Relaxed structures: P212121 As2O5(100) on F-43m ZnTe(100)

1 cell of As2O5(100) on 4 of ZnTe(100), with [001] along [01-1]; the film is strained by +1.5% and −0.6% in the plane and −0.2% along its normal. The learned potential PET-MAD placed the film on the substrate, for up to three pairs of terminations. DFT then relaxed up to 6 Å on each side of the interface, with the rest of the substrate held and the rest of the film rigid, and the same atoms of each slab alone.

The interface (32 As, 80 O, 24 Te and 24 Zn atoms), relaxed in r2SCAN+rVV10:
160
Lattice="0 8.606 0 -8.606 0 0 0 0 50.4" pbc="T T F"
Zn -0.003 0.005 6.562
Te -4.299 1.874 6.606
Te -8.604 2.439 6.61
Zn -4.306 4.308 6.562
Te -8.602 6.177 6.606
Te -4.301 6.742 6.61
Zn -6.45 2.152 8.199
Zn -2.15 2.154 8.201
Zn -6.452 6.457 8.201
Zn -2.147 6.455 8.199
Te -6.468 0.002 9.737
Te -2.138 0 9.737
Te -6.441 4.303 9.737
Te -2.165 4.304 9.737
Zn -4.303 0 11.262
Zn 0 0 11.262
Zn -4.303 4.303 11.262
Zn 0 4.303 11.262
Te -4.303 2.151 12.783
Te 0 2.151 12.783
Te -4.303 6.455 12.783
Te 0 6.455 12.783
Zn -6.455 2.151 14.304
Zn -2.151 2.151 14.304
Zn -6.455 6.455 14.304
Zn -2.151 6.455 14.304
Te -6.455 0 15.826
Te -2.151 0 15.826
Te -6.455 4.303 15.826
Te -2.151 4.303 15.826
Zn -4.303 0 17.347
Zn 0 0 17.347
Zn -4.303 4.303 17.347
Zn 0 4.303 17.347
Te -4.306 2.175 18.771
Te -4.265 6.427 18.796
Te -0.035 2.112 18.966
Te -8.598 6.482 18.95
Zn -6.377 2.167 20.377
Zn -2.282 2.293 20.433
Zn -2.187 6.15 20.398
Zn -6.366 6.428 20.388
Te -3.058 8.579 21.772
Te -6.099 4.3 21.876
Te -5.865 8.602 21.901
Te -2.251 4.257 22.172
Zn -8.42 3.739 22.696
O -7.885 2.454 24.07
Zn -2.962 0.606 24.254
O -1.928 2.13 24.84
O -4.595 1.171 25.139
O -2.139 7.694 25.183
As -0.332 2 25.279
As -5.703 5.2 25.341
O -4.472 3.938 25.741
O -8.571 0.39 25.801
As -4.711 2.324 26.302
O -4.908 6.547 26.288
O -7.003 4.799 26.433
O -0.209 3.027 26.643
As -1.266 7.969 26.572
O -6.337 2.221 26.829
O -8.491 7.098 27.27
O -2.302 6.602 27.447
O -3.561 2.32 27.564
As -7.373 3.485 27.622
O -1.674 0.594 27.714
As -3.958 6.819 27.659
O -4.279 8.482 27.899
O -0.021 4.548 28.48
O -6.009 3.959 28.697
As -8.417 6.197 28.733
As -3.116 0.997 28.753
O -7.805 2.125 28.797
O -4.271 5.803 28.951
O -6.785 6.526 29.098
O -2.052 2.268 29.548
O -4.579 1.51 29.732
As -0.414 1.966 29.937
As -5.742 5.244 29.915
O -0.999 6.489 29.872
O -2.803 8.319 29.99
O -0.193 0.305 30.242
O -4.475 4.22 30.732
As -4.702 2.553 31.043
O -7.123 4.795 30.959
O -5.341 6.645 31.087
As -1.437 7.855 31.052
O -0.269 2.981 31.267
O -6.34 2.268 31.444
O -2.493 6.568 31.838
O -8.569 7.283 32.012
O -3.492 2.342 32.194
As -7.4 3.551 32.23
As -4.13 6.855 32.238
O -1.71 0.491 32.323
O -4.357 8.522 32.549
O -0.053 4.602 33.044
O -6.016 4.025 33.271
As -3.095 0.963 33.363
O -7.798 2.172 33.4
As -8.434 6.268 33.355
O -4.262 5.838 33.58
O -6.797 6.551 33.758
O -2.04 2.251 34.147
O -4.568 1.536 34.324
As -0.404 1.964 34.549
As -5.737 5.267 34.541
O -1.039 6.477 34.505
O -2.823 8.326 34.634
O -0.177 0.297 34.86
O -4.475 4.22 35.356
O -7.123 4.795 35.583
As -4.702 2.553 35.666
O -5.341 6.645 35.71
As -1.437 7.855 35.675
O -0.269 2.981 35.89
O -6.34 2.268 36.068
O -2.493 6.568 36.461
O -8.569 7.283 36.635
O -3.492 2.342 36.818
O -1.71 0.491 36.946
As -7.4 3.551 36.853
As -4.13 6.855 36.862
O -4.357 8.522 37.173
O -0.053 4.602 37.667
O -6.019 4.024 37.899
As -3.101 0.936 38.001
As -8.437 6.265 37.959
O -7.767 2.175 38.081
O -4.235 5.816 38.183
O -6.796 6.576 38.317
O -2.012 2.198 38.805
O -4.59 1.549 39.046
As -0.394 1.78 39.139
As -5.721 5.32 39.127
O -1.07 6.386 39.086
O -2.837 8.264 39.201
O -0.19 0.131 39.405
O -4.562 4.218 40.028
O -7.254 4.841 40.029
O -5.358 6.601 40.343
As -1.489 7.716 40.288
As -4.772 2.567 40.379
O -0.217 2.562 40.646
O -6.38 2.407 40.98
O -2.572 6.486 41.015
As -7.66 3.737 41.238
O -0.081 7.15 41.318
O -1.783 0.445 41.454
O -3.695 2.302 41.643
As -4.194 6.612 41.638
O -0.567 4.497 41.855
O -4.367 8.329 41.953
As -3.081 0.819 42.559
As -0.296 6.035 42.62
O -6.84 4.24 42.762
O -4.37 5.598 42.863
O -7.149 5.636 42.966
O -1.188 6.546 43.847

The strained slab of P212121 As2O5(100) alone (32 As and 80 O atoms), relaxed in r2SCAN+rVV10:
112
Lattice="0 8.606 0 -8.606 0 0 0 0 33.6" pbc="T T F"
O -7.627 2.194 6.944
O -1.666 1.281 7.771
O -4.47 1.254 7.906
O -2.016 8.499 8.04
As -8.536 1.689 8.163
As -5.752 5.08 8.201
O -4.461 3.991 8.796
O -8.249 0.168 8.954
As -4.638 2.274 9.125
O -5.129 6.571 9.102
O -7.054 4.701 9.303
O -0.157 2.805 9.465
As -1.166 7.996 9.533
O -6.257 2.15 9.755
O -2.45 6.661 9.804
O -0.017 6.793 10.096
O -3.466 2.265 10.414
As -4.059 6.843 10.373
As -7.344 3.374 10.479
O -4.275 8.486 10.734
O -1.568 0.489 10.753
O -0.037 4.393 11.364
As -3.111 0.983 11.625
O -5.992 3.926 11.563
As -8.438 6.041 11.619
O -7.76 2.042 11.683
O -4.246 5.829 11.706
O -6.82 6.471 11.939
O -2.043 2.237 12.44
O -4.583 1.495 12.573
As -5.724 5.219 12.745
O -1.064 6.459 12.665
As -0.402 1.927 12.797
O -2.825 8.302 12.868
O -0.176 0.269 13.119
O -4.469 4.2 13.576
O -7.117 4.775 13.803
As -4.696 2.533 13.886
O -5.335 6.625 13.931
As -1.431 7.835 13.895
O -0.262 2.961 14.111
O -6.333 2.248 14.288
O -2.487 6.548 14.682
O -8.562 7.263 14.855
O -3.486 2.321 15.038
As -7.394 3.531 15.073
As -4.123 6.835 15.082
O -1.704 0.47 15.167
O -4.351 8.501 15.393
O -0.047 4.582 15.887
O -6.01 4.005 16.115
As -3.089 0.942 16.207
O -7.792 2.152 16.243
As -8.427 6.248 16.199
O -4.256 5.818 16.424
O -6.791 6.531 16.602
O -2.034 2.23 16.99
O -4.562 1.516 17.168
O -1.033 6.457 17.349
As -0.398 1.944 17.393
As -5.731 5.246 17.385
O -2.817 8.305 17.478
O -0.171 0.277 17.704
O -4.469 4.2 18.2
O -7.117 4.775 18.427
As -4.696 2.533 18.51
As -1.431 7.835 18.519
O -5.335 6.625 18.554
O -0.262 2.961 18.734
O -6.333 2.248 18.912
O -2.487 6.548 19.305
O -8.562 7.263 19.479
O -3.486 2.321 19.662
As -7.394 3.531 19.697
As -4.123 6.835 19.706
O -1.704 0.47 19.79
O -4.351 8.501 20.017
O -0.047 4.582 20.511
O -6.013 4.004 20.743
As -3.095 0.916 20.844
As -8.431 6.244 20.803
O -7.761 2.154 20.925
O -4.229 5.796 21.027
O -6.79 6.556 21.161
O -2.006 2.178 21.649
O -4.584 1.529 21.89
O -1.064 6.366 21.93
As -0.388 1.76 21.983
As -5.715 5.299 21.971
O -2.831 8.243 22.045
O -0.183 0.111 22.248
O -4.556 4.197 22.872
O -7.248 4.821 22.873
As -1.483 7.696 23.132
As -4.766 2.547 23.222
O -5.352 6.58 23.187
O -0.211 2.542 23.49
O -6.374 2.387 23.824
O -2.566 6.466 23.859
As -7.654 3.717 24.082
O -0.075 7.13 24.162
O -1.777 0.424 24.297
O -3.689 2.282 24.487
As -4.188 6.592 24.481
O -0.561 4.477 24.699
O -4.361 8.309 24.797
As -3.075 0.799 25.403
As -0.29 6.014 25.463
O -6.833 4.22 25.606
O -4.364 5.578 25.706
O -7.143 5.616 25.809
O -1.182 6.526 26.691

The interface (32 As, 80 O, 24 Te and 24 Zn atoms), relaxed in r2SCAN+rVV10:
160
Lattice="0 8.606 0 -8.606 0 0 0 0 51.84" pbc="T T F"
Te -4.298 2.135 6.716
Te -8.601 6.438 6.716
Zn -5.872 2.158 8.642
Zn -2.727 2.161 8.648
Zn -7.03 6.464 8.648
Zn -1.569 6.461 8.642
Te -6.455 0.009 10.038
Te -2.15 0.004 10.036
Te -6.453 4.307 10.036
Te -2.152 4.312 10.038
Zn 0 0.021 11.577
Zn -8.605 4.281 11.574
Zn -4.303 4.324 11.577
Zn -4.302 8.584 11.574
Te -4.303 2.151 13.088
Te 0 2.151 13.088
Te -4.303 6.455 13.088
Te 0 6.455 13.088
Zn -6.455 2.151 14.61
Zn -2.151 2.151 14.61
Zn -6.455 6.455 14.61
Zn -2.151 6.455 14.61
Te -6.455 0 16.131
Te -2.151 0 16.131
Te -6.455 4.303 16.131
Te -2.151 4.303 16.131
Zn -4.303 0 17.652
Zn 0 0 17.652
Zn -4.303 4.303 17.652
Zn 0 4.303 17.652
Te -4.303 2.151 19.174
Te 0 2.151 19.174
Te -4.303 6.455 19.174
Te 0 6.455 19.174
Zn -2.181 2.38 20.601
Zn -2.11 6.458 20.65
Zn -6.418 1.99 20.797
Zn -6.469 6.393 20.775
Te -2.394 0.147 21.995
Te -2.273 4.416 22.226
Te -6.578 4.177 22.339
Te -6.623 8.466 22.38
Zn -4.4 7.969 23.552
Zn -0.205 3.684 23.706
Zn -4.46 4.84 23.682
Te -1.102 1.226 24.174
O -0.258 6.923 25.347
Zn -7.726 8.455 25.312
O -0.349 4.208 25.532
Te -3.777 6.451 25.521
O -8.117 1.604 26.239
As -8.551 5.618 26.33
O -6.273 8.277 26.509
As -3.179 2.78 26.584
O -6.884 5.611 26.78
O -2.094 1.509 27.283
O -4.624 2.139 27.459
As -5.895 6.986 27.547
As -0.41 1.738 27.617
O -2.753 4.091 27.637
O -0.884 5.789 27.755
O -0.163 3.327 28.143
O -5.093 5.551 28.434
O -4.484 8.04 28.363
O -0.246 0.453 28.703
As -4.799 1.047 28.759
As -1.444 4.432 28.843
O -7.009 7.25 28.917
O -6.452 1.311 29.076
O -2.508 5.699 29.625
As -7.509 0.071 29.901
O -1.923 3.046 29.882
As -4.181 5.463 29.861
O -0.082 4.838 29.982
O -3.776 1.309 30.064
O -4.473 3.828 30.268
O -0.192 7.654 30.708
O -8.105 1.556 30.863
O -4.447 6.655 31.012
As -3.205 2.761 31.083
As -8.5 6.036 31.127
O -6.271 8.435 31.182
O -6.848 5.795 31.43
O -2.166 1.486 31.897
O -2.741 4.135 32.124
As -0.499 1.714 32.208
As -5.801 7.055 32.216
O -4.591 2.352 32.252
O -0.928 5.886 32.432
O -0.214 3.351 32.609
O -4.514 8.111 33.003
O -5.229 5.58 33.176
O -0.287 0.503 33.359
As -4.801 1.141 33.403
As -1.497 4.412 33.394
O -7.043 7.327 33.488
O -6.468 1.368 33.714
O -2.548 5.671 34.208
O -1.971 3.027 34.435
As -7.515 0.107 34.528
As -4.214 5.445 34.52
O -0.118 4.809 34.564
O -3.784 1.274 34.745
O -4.497 3.808 34.923
O -0.197 7.658 35.311
O -8.088 1.58 35.489
As -3.213 2.749 35.706
As -8.516 6.021 35.714
O -4.423 6.657 35.67
O -6.272 8.44 35.799
O -6.849 5.794 36.025
O -2.166 1.486 36.521
O -2.741 4.135 36.748
As -0.499 1.714 36.831
As -5.801 7.055 36.84
O -4.591 2.352 36.875
O -0.928 5.886 37.055
O -0.214 3.351 37.233
O -4.514 8.111 37.626
O -5.229 5.58 37.8
O -0.287 0.503 37.983
As -4.801 1.141 38.027
As -1.497 4.412 38.018
O -7.043 7.327 38.111
O -6.468 1.368 38.337
O -2.548 5.671 38.832
O -1.97 3.03 39.064
As -4.211 5.449 39.124
As -7.488 0.112 39.165
O -0.12 4.779 39.246
O -3.762 1.246 39.348
O -4.522 3.807 39.482
O -0.144 7.629 39.97
O -8.101 1.602 40.211
As -3.265 2.732 40.292
As -8.332 6.012 40.304
O -4.332 6.687 40.251
O -6.21 8.454 40.366
O -6.683 5.807 40.569
O -2.163 1.573 41.193
O -2.787 4.266 41.194
As -0.513 1.784 41.543
O -4.547 2.369 41.508
As -5.662 7.106 41.453
O -0.508 5.835 41.811
O -0.353 3.392 42.145
O -4.432 8.19 42.18
As -1.683 4.672 42.403
O -5.096 5.698 42.483
O -6.997 7.4 42.618
O -0.248 0.706 42.808
As -4.558 1.206 42.802
O -2.443 6.184 43.02
O -6.276 1.379 43.118
As -7.371 0.093 43.724
As -3.981 5.913 43.784
O -2.186 3.851 43.927
O -3.544 1.382 44.027
O -3.582 4.161 44.13
O -4.492 6.806 45.012

The interface (32 As, 80 O, 24 Te and 24 Zn atoms), relaxed in r2SCAN+rVV10:
160
Lattice="0 8.606 0 -8.606 0 0 0 0 50.4" pbc="T T F"
Zn -0.003 0.005 6.624
Zn -4.306 4.308 6.624
Te -4.299 1.874 6.668
Te -8.604 2.439 6.672
Te -8.602 6.177 6.668
Te -4.301 6.742 6.672
Zn -6.45 2.152 8.261
Zn -2.15 2.154 8.263
Zn -6.452 6.457 8.263
Zn -2.147 6.455 8.261
Te -6.468 0.002 9.799
Te -2.138 0 9.798
Te -6.441 4.303 9.798
Te -2.165 4.304 9.799
Zn -4.303 0 11.323
Zn 0 0 11.323
Zn -4.303 4.303 11.323
Zn 0 4.303 11.323
Te -4.303 2.151 12.845
Te 0 2.151 12.845
Te -4.303 6.455 12.845
Te 0 6.455 12.845
Zn -6.455 2.151 14.366
Zn -2.151 2.151 14.366
Zn -6.455 6.455 14.366
Zn -2.151 6.455 14.366
Te -6.455 0 15.887
Te -2.151 0 15.887
Te -6.455 4.303 15.887
Te -2.151 4.303 15.887
Zn -4.303 0 17.409
Zn 0 0 17.409
Zn -4.303 4.303 17.409
Zn 0 4.303 17.409
Te -0.016 2.168 18.881
Te -8.596 6.421 18.912
Te -4.311 2.143 18.959
Te -4.278 6.436 18.972
Zn -2.111 2.333 20.483
Zn -6.541 2.395 20.451
Zn -6.496 6.193 20.507
Zn -2.074 6.336 20.554
Te -6.256 0.013 21.612
Te -1.727 0.068 21.872
Te -2.466 4.281 22.112
Te -6.513 4.232 22.239
Zn -3.999 8.209 22.788
Zn -0.274 4.253 23.456
O -4.205 6.542 23.671
As -7.941 8.045 23.962
O -6.9 6.662 24.45
O -7.234 0.78 24.857
O -0.728 7.511 24.948
As -5.225 6.706 24.978
O -0.429 4.771 25.253
O -4.981 8.378 25.364
O -1.131 1.942 25.616
As -0.922 6.142 26.031
O -5.167 5.49 26.083
O -3.24 3.735 26.256
As -6.252 0.691 26.363
O -2.561 6.338 26.399
O -4.816 1.425 27.041
O -7.253 1.975 27.039
As -0.427 1.778 27.057
O -6.66 7.897 27.227
As -3.62 4.998 27.259
O -8.516 6.233 27.381
O -0.587 0.116 27.581
O -5.017 4.071 28.172
O -4.23 6.496 28.19
O -0.625 2.914 28.309
As -4.673 2.45 28.43
As -8.03 7.649 28.459
O -2.419 4.773 28.581
O -3.045 2.096 28.729
O -6.946 6.371 29.236
O -7.534 0.396 29.488
As -1.94 3.331 29.519
As -5.272 6.571 29.523
O -0.791 7.219 29.566
O -5.71 2.109 29.696
O -4.995 8.216 29.905
O -0.663 4.373 30.321
O -1.378 1.843 30.495
As -6.252 0.674 30.713
O -5.043 5.372 30.678
As -0.951 6.01 30.722
O -3.192 3.59 30.806
O -2.617 6.237 31.032
O -7.303 1.933 31.527
As -0.363 1.707 31.838
As -3.664 4.975 31.847
O -6.726 7.896 31.754
O -4.874 1.071 31.883
O -8.539 6.142 32.063
O -0.646 0.071 32.241
O -4.952 3.92 32.63
O -4.238 6.448 32.807
As -4.665 2.284 33.032
O -0.572 2.919 32.989
As -7.968 7.617 33.025
O -2.421 4.703 33.117
O -2.999 2.056 33.343
O -6.921 6.355 33.839
O -7.496 0.397 34.066
As -5.254 6.582 34.149
As -1.95 3.317 34.158
O -0.74 7.221 34.194
O -5.683 2.148 34.373
O -4.969 8.219 34.551
O -0.663 4.373 34.944
O -1.378 1.843 35.118
As -6.252 0.674 35.336
O -5.043 5.372 35.301
As -0.951 6.01 35.345
O -3.192 3.59 35.43
O -2.617 6.237 35.656
O -7.303 1.933 36.15
O -6.726 7.896 36.377
O -4.874 1.071 36.506
As -0.363 1.707 36.462
As -3.664 4.975 36.47
O -8.539 6.142 36.687
O -0.646 0.071 36.865
O -4.952 3.92 37.253
O -4.224 6.441 37.533
As -4.613 2.291 37.607
O -0.524 2.885 37.65
O -2.384 4.685 37.679
As -7.991 7.617 37.681
O -2.949 2.048 37.879
O -6.9 6.39 38.507
O -7.515 0.446 38.676
As -1.931 3.32 38.723
As -5.261 6.677 38.828
O -0.743 7.146 38.845
O -5.645 2.208 38.918
O -5.042 8.285 39.313
O -0.781 4.329 39.633
O -3.361 3.548 39.833
As -6.311 0.896 39.947
O -1.494 1.875 39.853
As -0.9 6.014 40.136
O -5.099 5.663 40.195
O -2.674 6.183 40.271
O -7.339 2.372 40.52
As -3.672 4.826 40.907
As -0.269 1.888 41.006
O -4.978 1.242 41.148
O -8.576 0.157 41.239
O -7.149 8.561 41.313
O -8.598 6.127 41.454
O -4.97 4.013 41.837
O -2.557 4.727 42.286
As -4.948 2.371 42.446
O -0.656 2.718 42.431
O -3.236 2.142 42.793
As -2.081 3.381 43.353
O -5.964 2.212 43.668

The strained slab of P212121 As2O5(100) alone (32 As and 80 O atoms), relaxed in r2SCAN+rVV10:
112
Lattice="0 8.606 0 -8.606 0 0 0 0 33.6" pbc="T T F"
O -3.973 6.432 6.752
As -7.844 7.557 7.124
O -6.679 6.338 7.699
As -4.964 6.57 8
O -7.319 0.395 8.083
O -0.588 7.047 8.172
O -4.941 8.185 8.668
O -0.494 4.273 8.827
O -2.898 3.57 9.066
O -4.888 5.335 9.226
As -0.828 5.777 9.329
O -2.649 2.377 9.355
As -6.288 0.443 9.516
O -2.499 6.144 9.654
O -7.269 1.834 10.13
O -4.87 1.247 10.296
As -0.459 1.763 10.278
As -3.633 5.022 10.491
O -6.663 7.76 10.553
O -8.534 6.114 10.728
O -0.606 0.063 10.785
O -4.92 3.866 11.178
O -4.254 6.397 11.484
As -4.683 2.259 11.657
O -0.548 2.769 11.67
O -2.391 4.569 11.688
As -8.074 7.578 11.693
O -3.055 1.955 12.008
O -6.982 6.299 12.549
O -7.562 0.318 12.747
As -1.939 3.207 12.777
As -5.324 6.505 12.802
O -0.833 7.166 12.842
O -5.733 2.062 12.94
O -5.003 8.146 13.159
O -0.687 4.288 13.57
O -1.402 1.757 13.744
O -5.067 5.287 13.927
As -6.276 0.589 13.962
As -0.975 5.924 13.971
O -3.216 3.505 14.055
O -2.641 6.152 14.282
O -7.327 1.848 14.776
O -6.75 7.811 15.003
O -4.898 0.986 15.132
As -0.387 1.622 15.087
As -3.688 4.89 15.096
O -8.563 6.057 15.313
O -0.67 8.591 15.491
O -4.976 3.835 15.879
O -4.262 6.363 16.056
O -0.596 2.834 16.238
As -4.689 2.199 16.281
As -7.992 7.532 16.274
O -2.445 4.618 16.366
O -3.023 1.971 16.592
O -6.945 6.27 17.088
O -7.52 0.312 17.315
As -1.974 3.232 17.407
As -5.278 6.497 17.398
O -0.764 7.135 17.443
O -5.707 2.063 17.623
O -4.993 8.134 17.8
O -0.687 4.288 18.194
O -1.402 1.757 18.367
As -6.276 0.589 18.585
O -5.067 5.287 18.55
As -0.975 5.924 18.594
O -3.216 3.505 18.679
O -2.641 6.152 18.905
O -7.327 1.848 19.399
O -6.75 7.811 19.627
As -0.387 1.622 19.711
As -3.688 4.89 19.719
O -4.898 0.986 19.755
O -8.563 6.057 19.936
O -0.67 8.591 20.114
O -4.976 3.835 20.502
O -4.248 6.356 20.782
As -4.637 2.205 20.857
O -0.548 2.8 20.899
O -2.408 4.6 20.928
As -8.015 7.532 20.931
O -2.973 1.963 21.128
O -6.924 6.305 21.756
O -7.539 0.361 21.926
As -1.955 3.235 21.973
As -5.285 6.592 22.077
O -0.767 7.061 22.094
O -5.669 2.122 22.167
O -5.066 8.2 22.562
O -0.805 4.244 22.882
O -1.518 1.79 23.102
O -3.385 3.462 23.082
As -6.335 0.811 23.196
O -5.123 5.578 23.444
As -0.924 5.929 23.386
O -2.698 6.098 23.52
O -7.363 2.286 23.769
As -3.696 4.741 24.156
As -0.293 1.803 24.255
O -5.002 1.156 24.397
O -8.6 0.071 24.488
O -7.174 8.475 24.562
O -0.016 6.042 24.703
O -4.994 3.928 25.087
O -2.581 4.641 25.535
As -4.972 2.286 25.695
O -0.68 2.633 25.68
O -3.26 2.057 26.043
As -2.105 3.296 26.602
O -5.988 2.127 26.917
